Relaxed structures from a DFT study of gaseous GaMe2(NH3); name: amminedimethylgallium

They can include metastable forms and fragments. An ion may have rearranged or come apart. Learned potentials proposed many of the starting structures.

The neutral form of GaMe2(NH3) (2 C, 1 Ga, 9 H and 1 N atoms, doublet), relaxed in ωB97X-D3(BJ):
13
pbc="F F F"
Ga -0.778 -0.454 -0.272
C -0.561 -0.68 1.708
H -0.695 -1.738 1.989
H 0.455 -0.382 2.026
H -1.291 -0.093 2.288
C 0.748 -1.043 -1.431
H 0.687 -0.641 -2.455
H 0.764 -2.143 -1.512
H 1.714 -0.732 -0.993
N -0.32 1.716 -0.332
H -0.984 2.244 0.224
H -0.348 2.067 -1.284
H 0.611 1.879 0.041

The cation of GaMe2(NH3) (2 C, 1 Ga, 9 H and 1 N atoms, charge +1, singlet), relaxed in ωB97X-D3(BJ):
13
pbc="F F F"
Ga 0.024 -0.372 0.052
C -0.65 -0.684 1.829
H -0.574 -1.746 2.101
H -0.086 -0.09 2.566
H -1.709 -0.384 1.892
C 0.759 -1.073 -1.585
H 0.073 -0.875 -2.425
H 0.919 -2.158 -1.516
H 1.723 -0.59 -1.814
N -0.109 1.707 -0.239
H -0.886 2.124 0.273
H -0.219 1.959 -1.221
H 0.735 2.182 0.086

The anion of GaMe2(NH3) (2 C, 1 Ga, 9 H and 1 N atoms, charge -1, singlet), relaxed in ωB97X-D3(BJ):
13
pbc="F F F"
Ga -0.906 -1.067 -0.326
C -0.669 -0.32 1.618
H -0.375 -1.189 2.244
H 0.143 0.429 1.714
H -1.594 0.097 2.058
C 1.142 -1.135 -0.763
H 1.374 -1.249 -1.838
H 1.531 -2.039 -0.249
H 1.713 -0.273 -0.363
N -0.576 1.981 -1.11
H -0.682 1.853 -0.107
H 0.252 1.444 -1.354
H -1.352 1.467 -1.524
